Relaxed structures from a DFT study of one Cr atom on free-standing monolayer GaS with one S vacancy in the upper face

They can include metastable forms and reference structures, such as a clean host or a free molecule. Learned potentials proposed many of the starting structures, and made any amorphous part.

A slab (CrGa32S31, net moment 2 μB), relaxed in r2SCAN+rVV10:
64
Lattice="14.3082 0 0 -7.1541 12.3913 0 0 0 19" pbc="T T F"
S 0.085 0.001 6.755
S -3.497 12.37 6.832
S 1.809 3.173 6.865
S 8.948 9.266 6.939
S 7.203 0.006 7.036
S -1.767 3.079 6.977
S 5.392 3.107 6.963
S 8.96 3.071 7.025
S -0.009 6.207 6.953
S 3.588 6.232 6.968
S 7.154 6.193 6.994
S 10.729 6.165 7.009
S -1.787 9.284 6.959
S 1.782 9.307 7.002
S 5.33 9.318 6.999
S 10.778 0.009 7.066
Ga 1.87 1.062 7.858
Ga 7.176 10.394 7.923
Ga 5.357 1.03 8.019
Ga 12.677 0.993 8.019
Ga 0.021 4.135 8.025
Ga 3.586 4.146 8.003
Ga -1.789 7.227 8.049
Ga 1.773 7.225 8.04
Ga 5.371 7.251 8.044
Ga -3.578 10.346 7.986
Ga 8.985 1.027 8.137
Ga 7.168 4.123 8.068
Ga 10.763 4.093 8.081
Ga 8.945 7.225 8.058
Ga -0.02 10.316 8.071
Ga 3.551 10.337 8.112
Ga 13.412 0.848 10.344
Ga 1.662 1.136 10.307
Ga 3.587 4.148 10.441
Ga -3.666 10.367 10.426
Ga 7.041 10.524 10.369
Ga 5.258 1.033 10.456
Ga 10.793 4.023 10.516
Ga -0.01 4.118 10.47
Ga 7.169 4.115 10.508
Ga -1.828 7.226 10.487
Ga 1.727 7.189 10.476
Ga 5.361 7.183 10.483
Ga 8.914 7.243 10.494
Ga -0.091 10.31 10.507
Ga 3.399 10.313 10.549
Ga 8.915 1.026 10.581
S 3.391 0.045 11.47
S 12.616 2.896 11.481
S 1.817 3.127 11.506
S 5.349 3.097 11.538
S 3.557 6.205 11.549
S 10.713 6.159 11.546
S -1.909 9.307 11.546
S 8.81 9.392 11.474
S 7.036 0 11.55
S 8.953 3.099 11.617
S -0.052 6.169 11.563
S 7.142 6.194 11.583
S 1.657 9.207 11.594
S 5.301 9.309 11.569
S 3.303 12.227 11.834
Cr 5.524 11.64 12.245

A slab (CrGa32S31), relaxed in r2SCAN+rVV10:
64
Lattice="14.3082 0 0 -7.1541 12.3913 0 0 0 19" pbc="T T F"
S 7.152 11.791 6.606
Cr -0.002 1.606 6.914
S 3.474 0.036 7.812
S 7.152 0.017 7.831
S 10.831 0.036 7.811
S 5.354 3.083 7.797
S 8.95 3.083 7.797
S -1.753 3.167 7.807
S 1.749 3.167 7.806
S -3.567 6.176 7.796
S 3.564 6.176 7.796
S 7.152 6.152 7.771
S -0.002 6.259 7.779
S -5.307 9.198 7.751
S 5.303 9.198 7.75
S -1.785 9.318 7.755
S 1.781 9.318 7.755
Ga 7.152 10.454 8.438
Ga 1.548 0.981 8.842
Ga 12.756 0.982 8.843
Ga -3.587 10.332 8.819
Ga 3.583 10.332 8.818
Ga 5.304 1.016 8.874
Ga 9.001 1.016 8.874
Ga 3.605 4.137 8.888
Ga 7.152 4.11 8.872
Ga 10.699 4.137 8.889
Ga -0.002 4.25 8.914
Ga 5.373 7.189 8.857
Ga 8.932 7.189 8.857
Ga -1.801 7.271 8.857
Ga 1.797 7.271 8.856
Ga -0.002 10.325 8.859
Ga 7.151 10.642 11.013
Ga -3.584 10.338 11.248
Ga 3.58 10.338 11.248
Ga 1.534 0.901 11.303
Ga 12.775 0.898 11.303
Ga 5.307 1.032 11.309
Ga 8.998 1.031 11.308
Ga 3.547 4.098 11.329
Ga 7.153 4.125 11.317
Ga 10.758 4.097 11.329
Ga -0.002 4.156 11.343
Ga 5.396 7.239 11.281
Ga 8.909 7.239 11.282
Ga -1.794 7.256 11.3
Ga 1.79 7.256 11.299
Ga -0.002 10.325 11.3
S 5.473 9.404 12.188
S 8.831 9.405 12.188
S 7.153 0.01 12.35
S -3.7 12.389 12.335
S 3.698 12.389 12.334
S -1.739 3.019 12.36
S 1.736 3.02 12.361
S 5.351 3.093 12.391
S 8.954 3.092 12.391
S -3.582 6.206 12.357
S -0.002 6.23 12.389
S 3.579 6.207 12.356
S 7.152 6.196 12.394
S -1.813 9.317 12.375
S 1.809 9.317 12.374

A slab (CrGa32S31, net moment 2 μB), relaxed in r2SCAN+rVV10:
64
Lattice="14.3082 0 0 -7.1541 12.3913 0 0 0 19" pbc="T T F"
Cr 5.272 11.305 6.47
S 7.07 12.344 7.81
S 7.121 0.004 7.922
S -1.787 3.127 7.86
S 1.759 3.068 7.946
S 5.337 3.083 7.916
S 8.929 3.104 7.894
S -3.57 6.201 7.907
S 0.012 6.204 7.905
S 3.563 6.166 7.923
S 7.151 6.182 7.895
S -5.339 9.282 7.858
S -1.776 9.3 7.905
S 1.8 9.301 7.906
S 5.346 9.289 7.911
S -3.618 12.382 7.944
S 3.563 12.38 7.913
Ga 1.731 0.999 9.041
Ga 5.322 1.027 9.017
Ga 8.882 1.062 8.989
Ga 12.52 1.096 9.011
Ga -0.016 4.145 9.008
Ga 3.55 4.097 9.018
Ga 7.129 4.117 8.98
Ga 10.736 4.131 8.968
Ga -1.775 7.237 8.983
Ga 1.786 7.231 8.996
Ga 5.36 7.164 8.989
Ga 8.944 7.235 8.968
Ga -3.574 10.306 9.006
Ga 0 10.325 8.996
Ga 3.544 10.308 9.046
Ga 7.209 10.296 9.01
Ga 9.006 1.039 11.435
Ga 7.12 4.111 11.421
Ga 10.741 4.133 11.407
Ga -1.759 7.247 11.423
Ga 8.949 7.237 11.406
Ga 1.817 7.26 11.436
Ga 5.4 7.282 11.436
Ga 0.041 10.338 11.435
Ga 1.216 0.705 11.45
Ga 5.272 1.012 11.457
Ga 12.827 1.112 11.461
Ga 3.512 4.062 11.458
Ga 0.006 4.152 11.454
Ga -3.558 10.324 11.452
Ga 3.662 10.378 11.472
Ga 7.371 10.551 11.463
S 10.895 0.072 12.445
S 1.708 2.974 12.448
S 5.506 9.4 12.447
S -3.729 12.387 12.446
S 7.167 0.018 12.474
S 5.339 3.084 12.515
S 8.941 3.11 12.476
S -1.797 3.166 12.53
S -3.564 6.205 12.463
S 0.032 6.233 12.505
S 3.597 6.201 12.475
S 7.162 6.19 12.474
S -5.312 9.253 12.53
S -1.743 9.306 12.503
S 1.855 9.334 12.506

A slab (CrGa32S31, net moment 2 μB), relaxed in r2SCAN+rVV10:
64
Lattice="14.3082 0 0 -7.1541 12.3913 0 0 0 19" pbc="T T F"
S -3.422 12.339 7.002
S -6.981 12.368 6.978
S -1.722 3.137 7.128
S 1.843 3.177 7.077
S 5.419 3.099 7.195
S 0.023 6.225 7.182
S 3.609 6.241 7.2
S 7.176 6.188 7.226
S -1.765 9.269 7.207
S 5.353 9.306 7.24
S 8.955 9.261 7.201
S 8.979 3.057 7.282
S 10.744 6.144 7.265
S 1.804 9.31 7.269
S 0.074 12.376 7.287
S 10.849 0.016 7.447
Ga 1.979 1.051 8.047
Ga 5.365 1.02 8.247
Ga 12.989 1.169 8.247
Ga 0.062 4.155 8.243
Ga 3.61 4.153 8.224
Ga -3.563 10.344 8.221
Ga 7.185 10.38 8.248
Ga 7.179 4.133 8.31
Ga 10.807 4.066 8.326
Ga -1.768 7.211 8.294
Ga 1.798 7.216 8.294
Ga 5.397 7.236 8.302
Ga 8.96 7.219 8.311
Ga -0.009 10.296 8.333
Ga 8.929 1.048 8.404
Ga 3.589 10.224 8.41
Cr 11.13 0.191 9.805
Ga 1.703 1.154 10.462
Ga 13.526 0.75 10.67
Ga 5.212 1.027 10.686
Ga -0.008 4.087 10.692
Ga 7.171 4.123 10.745
Ga 3.601 4.161 10.661
Ga -1.826 7.194 10.728
Ga 1.733 7.166 10.733
Ga 5.369 7.234 10.741
Ga 8.907 7.25 10.746
Ga -3.688 10.367 10.663
Ga 6.924 10.577 10.702
Ga 10.831 3.956 10.768
Ga -0.106 10.275 10.765
Ga 8.811 0.981 10.947
Ga 3.458 10.197 10.941
S 3.371 0.041 11.713
S 12.663 2.841 11.739
S 1.837 3.116 11.704
S 8.793 9.407 11.702
S 5.352 3.09 11.759
S -0.049 6.141 11.799
S 10.717 6.116 11.767
S 3.567 6.198 11.786
S 7.143 6.186 11.822
S -1.928 9.278 11.78
S -0.198 12.353 11.823
S 8.945 3.087 11.861
S 1.637 9.188 11.881
S 5.352 9.272 11.862
S 3.398 12.276 12.022

A slab (CrGa32S31, net moment 2 μB), relaxed in r2SCAN+rVV10:
64
Lattice="14.3082 0 0 -7.1541 12.3913 0 0 0 19" pbc="T T F"
S 0.279 0.201 6.72
S 1.855 3.333 6.964
S -3.372 12.337 7.045
S 12.496 3.096 7.215
S -0.007 6.265 7.236
S 7.233 0.003 7.28
S 5.391 3.124 7.253
S 8.922 3.09 7.304
S 7.134 6.246 7.349
S 10.686 6.229 7.298
S 3.633 6.328 7.318
S -1.775 9.3 7.3
S 8.906 9.333 7.318
S 1.835 9.349 7.379
S 5.386 9.402 7.375
S 10.764 0.037 7.609
Ga 2.026 1.208 7.909
Cr 12.821 0.926 8.13
Ga 7.19 10.719 8.087
Ga 0.018 4.133 8.174
Ga 5.405 1.022 8.283
Ga 10.739 4.118 8.318
Ga 3.575 4.196 8.252
Ga -1.804 7.232 8.345
Ga -3.58 10.373 8.301
Ga 7.147 4.149 8.367
Ga 1.774 7.254 8.366
Ga 5.399 7.333 8.446
Ga 8.921 7.27 8.409
Ga 0.002 10.351 8.386
Ga 8.903 1.073 8.466
Ga 3.613 10.323 8.55
Ga 7.069 12.046 10.167
Ga 1.867 1.061 10.332
Ga -0.026 4.061 10.62
Ga 5.308 0.992 10.726
Ga 3.498 4.071 10.684
Ga 12.272 0.947 10.756
Ga 7.104 4.096 10.802
Ga 10.66 4.1 10.755
Ga -1.839 7.191 10.776
Ga 1.711 7.178 10.799
Ga 8.893 7.17 10.846
Ga -3.673 10.33 10.751
Ga -0.076 10.31 10.822
Ga 8.813 1.021 10.892
Ga 5.301 7.167 10.892
Ga 3.508 10.235 10.994
Ga 6.938 10.198 11.564
S 3.449 0.029 11.723
S 1.713 2.966 11.671
S 12.488 3.009 11.732
S 5.282 3.058 11.797
S -0.07 6.085 11.81
S 3.485 6.088 11.846
S -1.887 9.269 11.838
S 8.893 3.1 11.916
S 7.108 6.138 11.925
S 10.703 6.137 11.873
S 1.653 9.218 11.943
S -0.121 12.362 11.926
S 8.953 9.2 12.004
S 3.455 12.357 11.992
S 5.118 9.062 12.28

A slab (CrGa32S31), relaxed in r2SCAN+rVV10:
64
Lattice="14.3082 0 0 -7.1541 12.3913 0 0 0 19" pbc="T T F"
S 7.126 12.377 7.045
S 1.777 3.133 7.29
S 12.473 3.132 7.291
S 5.303 9.239 7.29
S 8.947 9.239 7.291
S -3.555 12.368 7.29
S 3.497 12.367 7.29
S 5.34 3.085 7.356
S 8.91 3.086 7.356
S -0.029 6.176 7.359
S 3.552 6.179 7.362
S 7.125 6.177 7.356
S 10.699 6.179 7.362
S -1.823 9.282 7.36
S 1.764 9.281 7.359
S -0.029 12.381 7.362
Ga 1.777 1.028 8.229
Ga 12.474 1.027 8.228
Ga 7.124 10.293 8.229
Ga 5.338 1.021 8.429
Ga 8.912 1.021 8.429
Ga -0.029 4.095 8.422
Ga 3.551 4.116 8.429
Ga 7.125 4.116 8.432
Ga 10.699 4.116 8.429
Ga -1.815 7.215 8.427
Ga 1.757 7.215 8.427
Ga 5.338 7.211 8.429
Ga 8.912 7.21 8.429
Ga -3.624 10.322 8.422
Ga -0.029 10.309 8.427
Ga 3.565 10.321 8.422
Cr 7.126 12.377 9.558
Ga 5.318 1.023 10.869
Ga 8.933 1.024 10.869
Ga -0.029 4.079 10.869
Ga 3.543 4.097 10.869
Ga 7.125 4.116 10.869
Ga 10.707 4.098 10.869
Ga -1.816 7.215 10.861
Ga 1.758 7.215 10.861
Ga 5.351 7.228 10.869
Ga 8.9 7.227 10.869
Ga -3.638 10.33 10.869
Ga -0.029 10.31 10.861
Ga 3.58 10.33 10.868
Ga 1.599 0.925 10.997
Ga 12.653 0.926 10.997
Ga 7.126 10.498 10.997
S 5.338 3.084 11.944
S 8.912 3.084 11.943
S -0.029 6.168 11.922
S 3.553 6.179 11.921
S 7.125 6.18 11.943
S 10.698 6.179 11.922
S -1.829 9.286 11.922
S 1.771 9.286 11.922
S -0.028 12.382 11.921
S 1.759 3.064 11.955
S 12.491 3.064 11.954
S 5.354 9.29 11.954
S 8.897 9.289 11.955
S -3.623 12.386 11.955
S 3.566 12.386 11.954

A slab (CrGa32S31), relaxed in r2SCAN+rVV10:
64
Lattice="14.3082 0 0 -7.1541 12.3913 0 0 0 19" pbc="T T F"
S -1.823 3.193 6.995
S 1.82 3.193 6.995
S -3.519 12.312 7.067
S -0.002 12.349 7.118
S 3.515 12.312 7.067
S 5.37 3.074 7.164
S 8.935 3.074 7.164
S -0.002 6.2 7.164
S 3.611 6.223 7.178
S 7.152 6.202 7.243
S 10.694 6.223 7.178
S -1.811 9.271 7.198
S 1.808 9.271 7.198
S 5.394 9.294 7.229
S 8.911 9.294 7.229
S -0.001 0.119 7.449
Ga 2.02 1.189 8.111
Ga 12.285 1.189 8.111
Ga 5.379 0.982 8.203
Ga 8.926 0.982 8.203
Ga -0.001 4.099 8.151
Ga 3.579 4.144 8.203
Ga 10.726 4.144 8.203
Ga -0.002 10.302 8.236
Ga 7.152 4.107 8.251
Ga -1.799 7.205 8.255
Ga 1.795 7.205 8.255
Ga 5.366 7.231 8.328
Ga 8.939 7.231 8.327
Ga -3.597 10.309 8.293
Ga 3.593 10.309 8.293
Ga 7.152 10.275 8.382
Ga 7.152 12.161 10.075
Ga 2.043 1.041 10.539
Ga 12.261 1.04 10.539
Ga 5.388 0.967 10.65
Ga 8.916 0.967 10.649
Ga -0.002 4.019 10.604
Ga 3.553 4.069 10.647
Ga 10.752 4.069 10.647
Ga 7.152 4.093 10.681
Ga -1.787 7.163 10.688
Ga 1.784 7.163 10.688
Ga -3.607 10.25 10.746
Ga -0.002 10.273 10.668
Ga 3.603 10.25 10.746
Ga 5.333 7.192 10.777
Ga 8.972 7.191 10.777
Cr 7.153 9.912 11.01
S 1.772 2.999 11.718
S 5.352 3.038 11.709
S 8.952 3.038 11.71
S 12.533 2.999 11.718
S -0.001 6.078 11.707
S 3.54 6.09 11.772
S 7.153 6.133 11.791
S 10.765 6.09 11.772
S -1.756 9.231 11.752
S 1.752 9.231 11.752
S -3.532 12.347 11.78
S -0.002 12.335 11.75
S 3.528 12.347 11.78
S -5.2 9.144 12.006
S 5.196 9.145 12.005

A slab (CrGa32S31, net moment 2 μB), relaxed in r2SCAN+rVV10:
64
Lattice="14.3082 0 0 -7.1541 12.3913 0 0 0 19" pbc="T T F"
S 10.704 0.015 7.05
S -1.781 3.178 6.996
S -5.294 9.263 6.997
S 7.128 12.378 6.974
S 5.338 3.083 7.147
S 8.924 3.1 7.122
S -3.557 6.209 7.081
S 0.029 6.219 7.102
S 7.145 6.181 7.122
S -1.755 9.309 7.102
S 1.809 9.307 7.105
S 5.364 9.264 7.051
S 3.528 0.006 7.19
S 7.131 0.018 7.158
S 1.769 3.055 7.189
S 3.58 6.169 7.158
Ga 12.521 1.091 8.019
Ga 7.205 10.301 8.02
Ga 10.743 4.141 8.136
Ga 8.956 7.236 8.136
Ga 3.61 10.347 8.13
Ga 5.326 1.029 8.244
Ga 8.951 1.033 8.184
Ga 3.553 4.1 8.244
Ga 7.129 4.117 8.203
Ga -0.015 4.155 8.182
Ga -1.767 7.242 8.167
Ga 1.802 7.247 8.195
Ga 5.369 7.237 8.185
Ga -3.564 10.303 8.182
Ga 0.021 10.33 8.195
Ga 1.675 0.968 8.278
Ga 12.721 1.27 10.439
Ga 7.46 10.384 10.44
Ga 8.958 1.068 10.632
Ga 7.113 4.108 10.643
Ga 0.009 4.178 10.629
Ga 10.725 4.167 10.573
Ga -1.755 7.249 10.61
Ga 5.402 7.226 10.633
Ga 8.97 7.207 10.573
Ga 1.826 7.264 10.632
Ga -3.532 10.312 10.629
Ga 0.049 10.343 10.632
Ga 3.647 10.368 10.564
Ga 1.27 0.734 10.724
Ga 5.273 1.016 10.681
Ga 3.515 4.061 10.681
S 10.91 0.055 11.633
S 5.502 9.424 11.632
S 7.165 0.015 11.703
S 1.689 2.988 11.672
S 8.952 3.123 11.689
S -1.817 3.197 11.685
S -3.557 6.209 11.664
S 0.036 6.241 11.704
S 3.595 6.199 11.704
S 7.179 6.193 11.69
S -5.294 9.222 11.685
S -1.731 9.304 11.704
S 1.879 9.347 11.688
S -3.722 12.362 11.672
S 5.335 3.082 11.754
Cr 6.226 11.857 12.026

A slab (CrGa32S31, net moment 2 μB), relaxed in r2SCAN+rVV10:
64
Lattice="14.3082 0 0 -7.1541 12.3913 0 0 0 19" pbc="T T F"
S 5.268 9.123 6.906
S -5.286 9.16 7.023
S 1.621 9.152 7.081
S 3.452 12.291 7.123
S -0.143 12.365 7.107
S 8.943 3.135 7.205
S 3.462 6.095 7.234
S 7.129 6.147 7.216
S 3.462 0.005 7.294
S 5.284 3.073 7.263
S -0.109 6.059 7.348
S 10.744 6.099 7.264
S -1.856 9.233 7.274
S 7.067 12.258 7.332
S 1.638 3.026 7.413
Ga 7.12 10.047 8.006
Ga 3.486 10.17 7.99
Ga 8.84 0.994 8.123
S 12.426 2.806 8.225
Ga 5.289 7.189 8.191
Ga -0.046 10.321 8.224
Ga 5.299 0.994 8.309
Ga 7.113 4.091 8.292
Ga 1.701 7.18 8.301
Ga 8.939 7.2 8.255
Ga -3.67 10.297 8.273
Ga 3.492 4.068 8.37
Ga -1.852 7.185 8.39
Ga 1.658 0.93 8.487
Ga 10.565 4.172 8.52
Ga 0.023 4.136 8.623
Cr 12.335 0.122 8.779
Ga 7.061 10.112 10.414
Ga 3.611 10.253 10.426
Ga 8.86 1.133 10.541
Ga 12.743 1.935 10.467
Ga 5.322 7.252 10.634
Ga 7.136 4.145 10.733
Ga 1.782 7.343 10.744
Ga 8.911 7.326 10.708
Ga -3.668 10.39 10.72
Ga 0.002 10.402 10.663
Ga 14.179 0.067 10.83
Ga 5.396 1.056 10.75
Ga 3.577 4.185 10.806
Ga -1.836 7.303 10.832
Ga 10.562 4.367 10.937
S 10.958 0.195 10.966
Ga 1.877 1.202 11.064
Ga 0.111 4.377 11.052
S 7.115 6.246 11.732
S 5.307 9.316 11.686
S 1.843 9.453 11.721
S 7.23 0.041 11.782
S 5.369 3.125 11.833
S 3.569 6.283 11.797
S -1.813 9.415 11.765
S 8.832 9.378 11.766
S 3.659 0.022 11.896
S 8.878 3.079 11.868
S -1.856 3.467 12.042
S -3.672 6.409 11.975
S 0.023 6.456 11.993
S 1.879 3.261 12.094

A slab (CrGa32S31), relaxed in r2SCAN+rVV10:
64
Lattice="14.3082 0 0 -7.1541 12.3913 0 0 0 19" pbc="T T F"
S -5.283 9.202 7.037
S -3.462 12.356 7.037
S 1.755 3.166 7.118
S 5.284 9.279 7.118
S 7.172 0.01 7.207
S 5.335 3.109 7.221
S 12.489 3.14 7.204
S 3.535 6.214 7.18
S 7.124 6.207 7.221
S 10.726 6.166 7.207
S -1.785 9.285 7.215
S 3.52 12.387 7.204
S 8.929 3.1 7.256
S -0.018 6.191 7.251
S 1.779 9.302 7.251
S -6.997 12.295 7.743
Ga 2.114 1.162 8.205
Ga 7.199 9.971 8.205
Ga -3.603 10.335 8.205
Ga 5.383 1.017 8.251
Ga 8.951 1.025 8.312
Cr 12.473 1.053 8.266
Ga -0.047 4.094 8.3
Ga 7.129 4.139 8.286
Ga 10.737 4.118 8.312
Ga 3.53 4.165 8.258
Ga -1.814 7.221 8.286
Ga 1.763 7.237 8.298
Ga 5.307 7.243 8.258
Ga 8.96 7.212 8.251
Ga -0.012 10.343 8.286
Ga 3.58 10.376 8.3
Ga 14.151 0.085 10.155
Ga 1.942 1.221 10.642
Ga 7.062 10.089 10.642
Ga 5.311 1.035 10.697
Ga 3.524 4.176 10.706
Ga 7.104 4.154 10.713
Ga -1.84 7.249 10.718
Ga 1.749 7.245 10.731
Ga 5.294 7.242 10.706
Ga 8.908 7.266 10.697
Ga -3.664 10.37 10.667
Ga -0.049 10.351 10.718
Ga 8.851 1.048 10.758
Ga 12.123 1.256 10.819
Ga -0.056 4.124 10.755
Ga 10.666 4.193 10.758
Ga 3.549 10.369 10.755
S -1.868 9.333 11.75
S 3.527 0.017 11.804
S 7.072 0.015 11.818
S 5.307 3.111 11.759
S 8.878 3.129 11.814
S -0.051 6.219 11.794
S 3.533 6.215 11.815
S 7.108 6.23 11.759
S 10.672 6.251 11.818
S 1.738 9.316 11.794
S 8.898 9.319 11.804
S 1.767 3.16 11.855
S 5.296 9.272 11.855
S 10.591 0.004 11.962
S 12.441 3.209 11.963

A slab (CrGa32S31, net moment 2 μB), relaxed in r2SCAN+rVV10:
64
Lattice="14.3082 0 0 -7.1541 12.3913 0 0 0 19" pbc="T T F"
Cr 5.551 11.959 6.728
S -6.487 12.041 6.774
S 1.758 3.109 7.55
S 7.164 0.015 7.647
S 5.367 3.102 7.597
S -0.003 6.171 7.595
S 3.578 6.199 7.599
S 7.159 6.206 7.59
S 10.753 6.151 7.642
S -5.254 9.163 7.56
S -1.723 9.256 7.571
S 1.784 9.265 7.594
S 5.366 9.389 7.579
S -3.442 12.373 7.584
S 3.383 12.361 7.582
S 8.924 3.134 7.667
S 12.477 3.08 7.653
Ga 1.732 0.926 8.405
Ga 7.332 10.454 8.457
Ga 3.556 4.107 8.647
Ga 5.377 7.25 8.639
Ga -3.509 10.287 8.622
Ga 12.592 0.98 8.702
Ga 5.386 1.052 8.707
Ga -0.023 4.113 8.671
Ga 7.111 4.165 8.703
Ga -1.769 7.213 8.687
Ga 1.775 7.209 8.672
Ga 8.969 7.184 8.7
Ga 0.014 10.318 8.685
Ga 3.517 10.326 8.699
Ga 8.876 1.101 8.756
Ga 10.738 4.122 8.751
Ga 1.471 0.796 10.913
Ga 7.24 10.731 10.943
Ga 5.308 1.056 11.126
Ga 12.491 1.068 11.142
Ga -0.03 4.115 11.106
Ga 3.527 4.081 11.085
Ga 7.1 4.167 11.147
Ga -1.782 7.229 11.131
Ga 1.78 7.23 11.107
Ga 5.389 7.315 11.081
Ga 8.912 7.269 11.122
Ga -3.552 10.313 11.053
Ga 0.002 10.325 11.129
Ga 3.57 10.369 11.126
Ga 8.921 1.055 11.195
Ga 10.714 4.139 11.186
S 3.434 0.007 12.038
S 1.706 2.914 12.034
S 5.492 9.475 12.023
S 3.587 6.204 12.128
S -5.425 9.408 12.061
S 7.107 0.001 12.21
S 5.313 3.112 12.216
S 8.894 3.132 12.237
S -3.594 6.235 12.214
S 0.01 6.177 12.196
S 7.121 6.249 12.204
S -1.788 9.298 12.198
S 1.806 9.295 12.198
S 10.739 0.015 12.259
S -1.782 3.095 12.272

A slab (CrGa32S31, net moment 2 μB), relaxed in r2SCAN+rVV10:
64
Lattice="14.3082 0 0 -7.1541 12.3913 0 0 0 19" pbc="T T F"
Cr 5.727 10.947 6.766
S 4.775 8.892 6.976
S 0.062 0.284 7.253
S 1.626 9.29 7.549
S 7.145 0.007 7.584
S 1.786 3.095 7.613
S 5.355 3.096 7.586
S 8.945 3.105 7.561
S -1.812 3.173 7.553
S 3.51 6.084 7.622
S -0.044 6.197 7.555
S 7.177 6.196 7.559
S 10.705 6.231 7.604
S -5.359 9.339 7.612
S -1.833 9.307 7.585
S -3.561 12.389 7.625
S 3.64 12.361 7.559
Ga 5.327 7.248 8.502
Ga 3.544 10.162 8.511
Ga 8.944 1.039 8.62
Ga 12.619 1.098 8.575
Ga 7.146 4.131 8.641
Ga 1.736 7.22 8.621
Ga 1.788 1.023 8.663
Ga 5.375 1.051 8.681
Ga 3.562 4.075 8.712
Ga -0.006 4.157 8.659
Ga 10.715 4.158 8.654
Ga -1.801 7.249 8.666
Ga 8.923 7.272 8.67
Ga -3.579 10.323 8.708
Ga -0.07 10.336 8.676
Ga 7.172 10.445 8.664
Ga 12.846 0.977 11.026
Ga 5.409 7.311 10.971
Ga 3.657 10.303 10.957
Ga 1.455 0.927 11.11
Ga 5.325 1.049 11.121
Ga 9.011 1.034 11.061
Ga 3.568 4.085 11.131
Ga 7.152 4.12 11.083
Ga 10.754 4.114 11.086
Ga 0.014 4.166 11.102
Ga -1.777 7.257 11.11
Ga 1.782 7.252 11.054
Ga 8.94 7.266 11.107
Ga -3.575 10.335 11.142
Ga 0.001 10.348 11.102
Ga 7.283 10.57 11.125
S 3.756 12.382 11.986
S 3.439 0.036 12.125
S -1.743 3.044 12.125
S 3.615 6.242 12.065
S 7.13 6.216 12.106
S 1.852 9.335 12.093
S 5.466 9.388 12.075
S 7.185 0.026 12.152
S 1.74 3.054 12.172
S 5.377 3.102 12.21
S 8.962 3.088 12.15
S -3.57 6.197 12.158
S 0.016 6.228 12.181
S -5.36 9.329 12.234
S -1.769 9.316 12.21

A slab (CrGa32S31, net moment 2 μB), relaxed in r2SCAN+rVV10:
64
Lattice="14.3082 0 0 -7.1541 12.3913 0 0 0 19" pbc="T T F"
S -0.002 0.031 6.974
S 12.492 3.116 7.05
S -3.515 12.347 6.997
S 3.511 12.347 6.996
S 1.812 3.116 7.051
S 5.373 3.115 7.122
S 8.931 3.116 7.122
S -0.002 6.174 7.105
S 7.152 6.23 7.148
S -1.785 9.259 7.102
S 1.782 9.259 7.102
S -0.002 12.369 7.081
S 3.601 6.209 7.159
S 10.704 6.209 7.159
S 5.392 9.335 7.19
S 8.913 9.335 7.19
Ga 1.835 1.004 8.02
Ga 12.469 1.005 8.019
Ga 5.366 1.019 8.136
Ga 8.939 1.019 8.136
Ga -0.002 4.093 8.131
Ga 3.57 4.125 8.185
Ga 10.735 4.125 8.185
Ga 7.152 4.162 8.204
Ga -1.782 7.21 8.196
Ga 1.778 7.21 8.196
Ga 5.379 7.267 8.245
Ga 8.925 7.267 8.245
Ga -3.551 10.329 8.182
Ga -0.002 10.302 8.168
Ga 3.548 10.329 8.182
Ga 7.152 10.459 8.277
Ga 1.889 0.74 10.44
Ga 12.417 0.742 10.439
Ga 5.397 1.022 10.574
Ga 8.908 1.022 10.573
Ga -0.002 4.051 10.565
Ga 3.596 4.102 10.633
Ga 10.708 4.102 10.633
Ga 7.152 4.18 10.643
Ga -1.778 7.179 10.633
Ga 1.776 7.18 10.632
Ga -3.542 10.297 10.629
Ga -0.002 10.289 10.61
Ga 3.539 10.298 10.629
Ga 5.395 7.32 10.681
Ga 8.911 7.319 10.681
Ga 7.153 10.926 10.723
S 1.743 2.916 11.632
S 12.561 2.918 11.634
S 5.379 3.079 11.69
S 8.925 3.079 11.689
S -0.001 6.093 11.689
S 3.582 6.181 11.704
S 10.723 6.181 11.704
S -1.769 9.241 11.705
S 1.767 9.242 11.704
S -5.413 9.437 11.672
S 5.41 9.438 11.672
S -3.48 12.368 11.685
S -0.002 12.369 11.665
S 3.477 12.369 11.684
S 7.152 6.233 11.754
Cr -0.002 1.073 12.026

A slab (CrGa32S31), relaxed in r2SCAN+rVV10:
64
Lattice="14.3082 0 0 -7.1541 12.3913 0 0 0 19" pbc="T T F"
S 5.268 9.2 7.037
S 3.446 12.354 7.037
S -1.77 3.164 7.118
S -5.299 9.277 7.118
S 7.122 0.008 7.207
S 1.804 3.138 7.204
S 8.958 3.107 7.221
S -3.551 6.211 7.18
S 3.567 6.164 7.207
S 7.169 6.205 7.221
S 1.77 9.283 7.215
S -3.535 12.385 7.204
S 5.364 3.097 7.257
S 0.003 6.188 7.251
S -1.794 9.3 7.251
S 6.982 12.292 7.742
Ga 12.18 1.16 8.205
Ga 7.094 9.969 8.205
Ga 3.587 10.332 8.205
Ga 5.342 1.023 8.312
Ga 8.91 1.014 8.251
Cr 1.82 1.051 8.266
Ga 0.032 4.092 8.3
Ga 3.556 4.115 8.312
Ga 7.164 4.137 8.286
Ga 10.763 4.163 8.258
Ga -1.778 7.234 8.298
Ga 1.799 7.218 8.286
Ga 5.333 7.21 8.251
Ga 8.986 7.24 8.258
Ga -0.004 10.341 8.286
Ga -3.595 10.373 8.3
Ga 0.142 0.083 10.154
Ga 12.351 1.219 10.642
Ga 7.231 10.087 10.642
Ga 8.982 1.032 10.697
Ga 7.189 4.151 10.713
Ga 10.769 4.174 10.707
Ga -1.764 7.243 10.731
Ga 1.825 7.247 10.718
Ga 8.999 7.24 10.707
Ga 5.385 7.263 10.697
Ga 0.034 10.349 10.718
Ga 3.649 10.368 10.666
Ga 5.442 1.046 10.758
Ga 2.171 1.254 10.819
Ga 0.041 4.122 10.755
Ga 3.626 4.191 10.758
Ga -3.565 10.366 10.755
S 1.853 9.331 11.75
S 7.221 0.012 11.818
S 10.766 0.014 11.804
S 5.414 3.127 11.814
S 8.986 3.109 11.759
S -3.548 6.213 11.815
S 0.035 6.217 11.794
S 3.621 6.248 11.818
S 7.185 6.228 11.759
S -1.753 9.314 11.794
S 5.395 9.317 11.804
S -1.782 3.158 11.855
S -5.311 9.269 11.855
S 3.702 0.001 11.963
S 1.852 3.206 11.963
